Relaxed crystal structures

Ba3InP3 (Pnma), relaxed in r2SCAN:
{"group": "Pnma", "cell": {"a": 13.852, "b": 4.515, "c": 14.253}, "sites": [["Ba", "4c", 0.2782, 0.25, 0.3029], ["Ba", "4c", 0.5834, 0.25, 0.3941], ["Ba", "4c", 0.3671, 0.25, 1.0044], ["In", "4c", 0.5513, 0.25, 0.7954], ["P", "4c", 0.5825, 0.25, 0.6172], ["P", "4c", 0.727, 0.25, 0.8688], ["P", "4c", 0.0422, 0.25, 0.3495]]}

BaInP (Pnma), relaxed in r2SCAN:
{"group": "Pnma", "cell": {"a": 7.68, "b": 4.065, "c": 11.667}, "sites": [["Ba", "4c", -0.0187, 0.25, 0.696], ["In", "4c", 0.1791, 0.25, 0.0381], ["P", "4c", 0.3422, 0.25, 0.3813]]}

BaHfInP3 (Cmcm), relaxed in r2SCAN:
{"group": "Cmcm", "cell": {"a": 4.018, "b": 14.36, "c": 10.282}, "sites": [["Ba", "4c", 0, 0.75, 0.25], ["Hf", "4a", 0, 0, 0], ["In", "4c", 0, 0.4679, 0.25], ["P", "8f", 0, 0.3757, 0.0456], ["P", "4c", 0, 0.0742, 0.25]]}

BaThInP3 (Cmcm), relaxed in r2SCAN:
{"group": "Cmcm", "cell": {"a": 4.276, "b": 14.347, "c": 11.087}, "sites": [["Ba", "4c", 0, 0.7488, 0.25], ["Th", "4a", 0, 0, 0], ["In", "4c", 0, 0.4701, 0.25], ["P", "8f", 0, 0.3697, 0.0643], ["P", "4c", 0, 0.0758, 0.25]]}

RaThInP3 (Cmcm), relaxed in r2SCAN:
{"group": "Cmcm", "cell": {"a": 4.31, "b": 14.698, "c": 11.079}, "sites": [["Ra", "4c", 0, 0.7471, 0.25], ["Th", "4a", 0, 0, 0], ["In", "4c", 0, 0.4687, 0.25], ["P", "8f", 0, 0.3729, 0.0618], ["P", "4c", 0, 0.0714, 0.25]]}

KInSnP2 (R3m), relaxed in r2SCAN:
{"group": "R3m", "cell": {"a": 4.077, "c": 29.795}, "sites": [["K", "3a", 0, 0, 0], ["In", "3a", 0, 0, 0.4394], ["Sn", "3a", 0, 0, 0.2328], ["P", "3a", 0, 0, 0.7401], ["P", "3a", 0, 0, 0.5262]]}

Ca5In2Sb2P4 (Pbam), relaxed in r2SCAN:
{"group": "Pbam", "cell": {"a": 11.498, "b": 13.565, "c": 4.279}, "sites": [["Ca", "4g", 0.3079, 0.0113, 0], ["Ca", "4g", 0.0908, 0.241, 0], ["Ca", "2a", 0, 0, 0], ["In", "4h", 0.3269, 0.225, 0.5], ["Sb", "4h", 0.5329, 0.0991, 0.5], ["P", "4h", 0.1535, 0.1004, 0.5], ["P", "4g", 0.3384, 0.3292, 0]]}

Ca5In2P6 (Pbam), relaxed in r2SCAN:
{"group": "Pbam", "cell": {"a": 11.22, "b": 13.04, "c": 4.159}, "sites": [["Ca", "4g", 0.3191, 0.0101, 0], ["Ca", "4g", 0.0883, 0.2528, 0], ["Ca", "2a", 0, 0, 0], ["In", "4h", 0.3333, 0.2154, 0.5], ["P", "4h", 0.5248, 0.0842, 0.5], ["P", "4h", 0.1518, 0.0991, 0.5], ["P", "4g", 0.3398, 0.326, 0]]}

Ba3InP3 (Cmce), relaxed in r2SCAN:
{"group": "Cmce", "cell": {"a": 19.937, "b": 6.923, "c": 13.219}, "sites": [["Ba", "16g", 0.1773, 0.3197, 0.1314], ["Ba", "8f", 0, 0.1679, 0.3484], ["In", "8d", 0.0864, 0, 0], ["P", "16g", 0.3409, 0.294, 0.1209], ["P", "8f", 0, 0.2115, 0.1001]]}

Ba3LaInP4 (R3m), relaxed in r2SCAN:
{"group": "R3m", "cell": {"a": 9.344, "c": 11.35}, "sites": [["Ba", "9b", 0.1864, -0.1864, 0.097], ["La", "3a", 0, 0, 0.7529], ["In", "3a", 0, 0, 0.02], ["P", "3a", 0, 0, 0.2384], ["P", "9b", -0.1483, 0.1483, -0.0792]]}

Ba3InAsP2 (Cmce), relaxed in r2SCAN:
{"group": "Cmce", "cell": {"a": 20.017, "b": 6.988, "c": 13.351}, "sites": [["Ba", "16g", 0.1774, 0.3253, 0.1323], ["Ba", "8f", 0, 0.1795, 0.3514], ["In", "8d", 0.0904, 0, 0], ["P", "16g", 0.3395, 0.2931, 0.1205], ["As", "8f", 0, 0.2127, 0.1033]]}
